Relaxed structures: R-3c LaAlO3(01-12) on P-3m1 BaMg2P2(0001)

3 cells of LaAlO3(01-12) on 5 of BaMg2P2(0001), with [2-201] along [1-100]; the film is strained by −0.3% and −4.1% in the plane and +1.9% along its normal. The learned potential PET-MAD placed the film on the substrate, for up to three pairs of terminations. DFT then relaxed up to 6 Å on each side of the interface, with the rest of the substrate held and the rest of the film rigid, and the same atoms of each slab alone.

The interface (30 Al, 15 Ba, 30 La, 30 Mg, 90 O and 30 P atoms), relaxed in r2SCAN+rVV10:
225
Lattice="0 7.5345 0 -10.8751 -3.7672 0 0 0 56" pbc="T T F"
Mg -8.706 -2.51 6.97
Mg -6.531 1.257 6.97
Mg -2.181 1.257 6.97
Mg -4.356 5.025 6.97
Mg -0.006 5.025 6.97
P -6.529 -1.256 7.522
P -8.704 2.511 7.522
P -4.354 2.511 7.522
P -0.004 2.511 7.522
P -2.179 6.279 7.522
Ba -10.874 -3.764 9.703
Ba -8.699 0.003 9.703
Ba -4.349 0.003 9.703
Ba -6.524 3.77 9.703
Ba -2.174 3.77 9.703
P -8.7 -2.511 11.788
P -6.525 1.256 11.788
P -2.175 1.256 11.788
P -4.35 5.023 11.788
P 0 5.023 11.788
Mg -6.525 -1.256 12.547
Mg -8.7 2.511 12.547
Mg -4.35 2.511 12.547
Mg 0 2.511 12.547
Mg -2.175 6.279 12.547
Mg -8.7 -2.511 14.405
Mg -6.525 1.256 14.405
Mg -2.175 1.256 14.405
Mg -4.35 5.023 14.405
Mg 0 5.023 14.405
P -6.525 -1.256 15.163
P -8.7 2.511 15.163
P -4.35 2.511 15.163
P 0 2.511 15.163
P -2.175 6.279 15.163
Ba -8.7 0 17.265
Ba -4.35 0 17.265
Ba 0 0 17.265
Ba -6.525 3.767 17.265
Ba -2.175 3.767 17.265
P -8.7 -2.511 19.367
P -6.525 1.256 19.367
P -2.175 1.256 19.367
P -4.35 5.023 19.367
P 0 5.023 19.367
Mg -6.525 -1.256 20.126
Mg -8.7 2.511 20.126
Mg -4.35 2.511 20.126
Mg 0 2.511 20.126
Mg -2.175 6.279 20.126
Mg -8.7 -2.511 21.983
Mg -6.525 1.256 21.983
Mg -2.175 1.256 21.983
Mg -4.35 5.023 21.983
Mg 0 5.023 21.983
P -6.525 -1.256 22.742
P -8.7 2.511 22.742
P -4.35 2.511 22.742
P 0 2.511 22.742
P -2.175 6.279 22.742
Ba -4.283 0.008 24.718
Ba -6.58 3.707 24.738
Ba -8.752 0.019 24.85
Ba -2.062 3.857 24.895
Ba -0.043 -0.006 25.057
P -4.356 5.029 26.68
P -6.371 1.064 26.89
P -8.707 -2.552 27.001
P -2.233 1.461 27.028
Mg -6.501 -1.446 27.278
Mg -4.393 2.648 27.307
P -0.053 5.19 27.355
Mg -10.805 -1.165 27.839
Mg -2.715 -0.851 27.947
Mg -8.386 2.1 27.977
O -3.585 -1.052 29.661
O -7.613 2.606 29.672
O -0.032 2.516 29.754
La -9.097 -3.113 30.016
La -5.361 0.564 29.983
La -1.677 4.289 29.976
O -5.37 2.442 31.372
Al -7.253 2.503 31.488
O -1.721 6.168 31.53
Al -3.554 6.257 31.504
Al -10.839 -1.279 31.612
O -8.989 -1.329 31.611
O -7.177 0.575 31.59
O -3.563 4.348 31.578
O -10.835 -3.193 31.709
O -5.43 -1.214 31.654
O -10.858 0.641 31.745
O -1.822 2.56 31.749
O -7.241 4.425 31.717
O -3.624 0.663 31.768
Al -3.626 2.524 31.834
O -9.077 2.56 31.84
Al -7.225 -1.258 31.856
Al -10.862 2.499 31.89
La -9.036 0.635 33.533
La -1.804 0.629 33.532
O -7.076 2.453 33.543
La -5.425 4.412 33.522
O -3.512 6.21 33.548
O -10.762 -1.299 33.578
O -7.277 -1.195 33.65
La -5.409 0.608 33.628
O -3.737 2.586 33.631
La -9.037 4.374 33.641
La -1.796 4.38 33.631
O -0.097 6.311 33.677
O -5.401 -1.382 35.416
O -9.024 2.388 35.395
O -1.79 2.384 35.398
Al -10.848 -1.253 35.52
O -3.709 0.625 35.456
Al -7.211 2.512 35.516
Al -3.6 2.509 35.547
O -7.325 4.391 35.464
O -0.082 4.388 35.483
Al -3.593 6.278 35.521
O -10.739 -3.141 35.607
Al -7.215 -1.26 35.553
O -9.032 -1.142 35.629
O -7.114 0.627 35.607
Al -10.845 2.502 35.552
O -5.407 2.625 35.629
O -3.489 4.394 35.607
O -1.782 6.392 35.629
La -9.022 0.622 37.447
La -1.772 0.622 37.447
La -5.397 4.389 37.447
La -9.03 -3.123 37.463
O -7.126 -1.328 37.455
O -3.68 -1.176 37.454
La -5.405 0.644 37.463
O -10.751 2.44 37.455
O -3.501 2.44 37.455
O -7.305 2.591 37.454
O -0.055 2.591 37.454
La -1.78 4.411 37.463
O -9.023 -1.36 39.279
O -7.316 0.636 39.303
O -0.066 0.636 39.303
O -5.398 2.407 39.279
O -3.691 4.403 39.303
O -1.773 6.175 39.279
Al -10.837 -1.248 39.381
Al -7.212 -1.248 39.381
Al -10.837 2.519 39.381
Al -7.212 2.519 39.381
Al -3.587 2.519 39.381
Al -3.587 6.286 39.381
O -5.4 -1.135 39.482
O -10.732 0.634 39.459
O -3.482 0.634 39.459
O -9.025 2.632 39.482
O -1.775 2.632 39.482
O -7.107 4.401 39.459
O -10.744 -1.32 41.307
O -7.298 -1.169 41.307
La -5.39 0.629 41.299
La -9.024 0.651 41.315
La -1.774 0.651 41.315
O -7.119 2.447 41.307
O -3.673 2.598 41.307
La -9.015 4.396 41.299
La -5.399 4.418 41.315
La -1.765 4.396 41.299
O -3.494 6.214 41.307
O -0.048 6.365 41.307
O -5.391 -1.353 43.131
O -9.016 2.415 43.131
O -1.766 2.415 43.131
Al -10.83 -1.241 43.233
Al -7.205 -1.241 43.233
O -3.684 0.643 43.155
Al -10.83 2.526 43.233
Al -7.205 2.526 43.233
Al -3.58 2.526 43.233
O -7.309 4.41 43.155
O -0.059 4.411 43.155
Al -3.58 6.293 43.233
O -10.725 -3.126 43.311
O -9.018 -1.128 43.334
O -7.1 0.641 43.311
O -5.393 2.639 43.334
O -3.475 4.408 43.311
O -1.768 6.407 43.334
La -9.011 -3.112 45.131
O -7.095 -1.319 45.1
La -5.386 0.656 45.131
O -10.72 2.449 45.1
O -3.47 2.449 45.1
La -1.761 4.423 45.131
O -3.682 -1.165 45.198
La -8.996 0.621 45.221
La -1.746 0.621 45.221
O -7.307 2.602 45.198
O -0.057 2.602 45.198
La -5.371 4.388 45.221
Al -7.179 -1.254 46.887
Al -10.804 2.513 46.887
Al -3.554 2.513 46.887
O -10.82 -3.159 46.987
O -8.981 -1.31 46.994
O -7.195 0.609 46.987
O -5.356 2.457 46.994
O -3.57 4.376 46.987
O -1.731 6.224 46.994
Al -10.854 -1.197 47.236
Al -3.604 -1.197 47.236
O -10.857 0.696 47.162
O -3.607 0.696 47.162
Al -7.229 2.57 47.236
O -7.232 4.463 47.162
O -5.443 -1.135 47.266
O -9.068 2.632 47.266
O -1.818 2.632 47.266
La -9.139 -2.98 48.78
La -5.514 0.787 48.78
La -1.889 4.555 48.78
O -10.604 -1.449 49.057
O -6.979 2.318 49.057
O -3.354 6.085 49.057

The strained slab of R-3c LaAlO3(01-12) alone (30 Al, 30 La and 90 O atoms), relaxed in r2SCAN+rVV10:
150
Lattice="0 7.5345 0 -10.8751 -3.7672 0 0 0 33.6" pbc="T T F"
O -3.846 -1.047 7.108
O -7.471 2.721 7.109
O -0.22 2.72 7.109
La -5.325 0.51 7.398
La -8.95 4.278 7.398
La -1.7 4.277 7.398
O -8.976 -1.352 8.877
Al -10.827 -1.287 8.923
O -5.351 2.416 8.877
Al -7.202 2.48 8.923
Al -3.577 6.247 8.922
O -1.726 6.183 8.877
O -10.802 -3.198 9.005
O -7.177 0.57 9.005
O -3.552 4.337 9.005
O -5.443 -1.214 9.192
O -10.861 0.655 9.184
O -3.611 0.655 9.184
O -9.068 2.553 9.192
O -1.818 2.553 9.192
O -7.236 4.423 9.184
Al -7.244 -1.254 9.282
Al -10.869 2.513 9.282
Al -3.619 2.514 9.282
La -9.05 0.639 10.944
La -1.8 0.639 10.944
La -5.425 4.407 10.944
O -10.726 -1.329 10.966
La -5.414 0.606 11.042
O -7.101 2.438 10.966
La -9.039 4.373 11.042
La -1.789 4.373 11.042
O -3.475 6.205 10.966
O -7.347 -1.185 11.069
O -3.722 2.583 11.069
O -0.097 6.35 11.069
O -5.407 -1.379 12.81
O -9.032 2.388 12.81
O -1.782 2.388 12.81
Al -10.841 -1.258 12.928
O -3.704 0.623 12.876
Al -7.216 2.51 12.928
O -7.33 4.39 12.876
O -0.079 4.39 12.876
Al -3.591 6.277 12.928
O -10.74 -3.141 13.023
Al -7.224 -1.259 12.963
O -9.034 -1.142 13.045
O -7.115 0.626 13.023
Al -10.849 2.509 12.963
Al -3.599 2.509 12.963
O -5.409 2.625 13.045
O -3.49 4.394 13.023
O -1.784 6.392 13.045
La -9.032 -3.124 14.878
O -7.128 -1.328 14.87
O -3.682 -1.176 14.87
La -9.024 0.622 14.863
La -5.407 0.644 14.878
La -1.774 0.622 14.863
O -10.753 2.439 14.87
O -3.503 2.439 14.87
O -7.307 2.591 14.87
O -0.057 2.591 14.87
La -5.399 4.389 14.863
La -1.782 4.411 14.878
O -9.025 -1.36 16.695
O -7.318 0.636 16.718
O -0.068 0.636 16.718
O -5.4 2.407 16.695
O -3.693 4.403 16.718
O -1.775 6.175 16.695
Al -10.839 -1.249 16.797
Al -7.213 -1.249 16.796
Al -10.838 2.519 16.796
Al -7.214 2.519 16.797
Al -3.588 2.519 16.796
Al -3.589 6.286 16.797
O -5.402 -1.135 16.897
O -10.734 0.634 16.875
O -3.484 0.634 16.875
O -9.027 2.632 16.897
O -1.777 2.632 16.897
O -7.109 4.401 16.875
O -10.746 -1.321 18.722
O -7.3 -1.169 18.722
La -5.392 0.629 18.715
La -9.025 0.651 18.73
La -1.776 0.651 18.73
O -7.121 2.447 18.722
O -3.675 2.598 18.722
La -9.017 4.396 18.715
La -5.401 4.418 18.73
La -1.767 4.396 18.715
O -3.496 6.214 18.722
O -0.05 6.365 18.722
O -5.393 -1.353 20.547
O -9.018 2.414 20.547
O -1.768 2.414 20.547
Al -10.832 -1.241 20.649
Al -7.207 -1.242 20.649
Al -3.582 -1.241 20.649
O -3.686 0.643 20.571
Al -10.832 2.526 20.649
Al -7.207 2.526 20.649
Al -3.582 2.526 20.649
O -7.311 4.41 20.571
O -0.061 4.41 20.571
O -10.727 -3.126 20.727
O -9.02 -1.128 20.749
O -7.102 0.641 20.727
O -5.395 2.639 20.749
O -3.477 4.408 20.727
O -1.77 6.406 20.749
La -9.013 -3.112 22.547
O -7.096 -1.319 22.515
La -5.388 0.655 22.547
O -10.722 2.449 22.515
O -3.471 2.449 22.515
La -1.763 4.423 22.547
O -3.684 -1.166 22.613
La -8.998 0.621 22.637
La -1.748 0.621 22.637
O -7.309 2.602 22.613
O -0.059 2.602 22.613
La -5.373 4.388 22.637
Al -7.181 -1.255 24.302
Al -10.806 2.513 24.302
Al -3.556 2.513 24.302
O -10.822 -3.159 24.403
O -8.983 -1.311 24.41
O -7.197 0.608 24.403
O -5.358 2.457 24.41
O -3.572 4.376 24.403
O -1.733 6.224 24.41
O -10.859 0.695 24.577
O -3.609 0.695 24.577
O -7.234 4.463 24.577
Al -10.856 -1.197 24.651
Al -3.606 -1.197 24.651
O -5.445 -1.135 24.682
O -9.07 2.632 24.682
Al -7.231 2.57 24.651
O -1.82 2.632 24.682
La -9.141 -2.98 26.195
La -5.516 0.787 26.195
La -1.891 4.554 26.195
O -10.606 -1.449 26.472
O -6.981 2.318 26.472
O -3.356 6.085 26.472
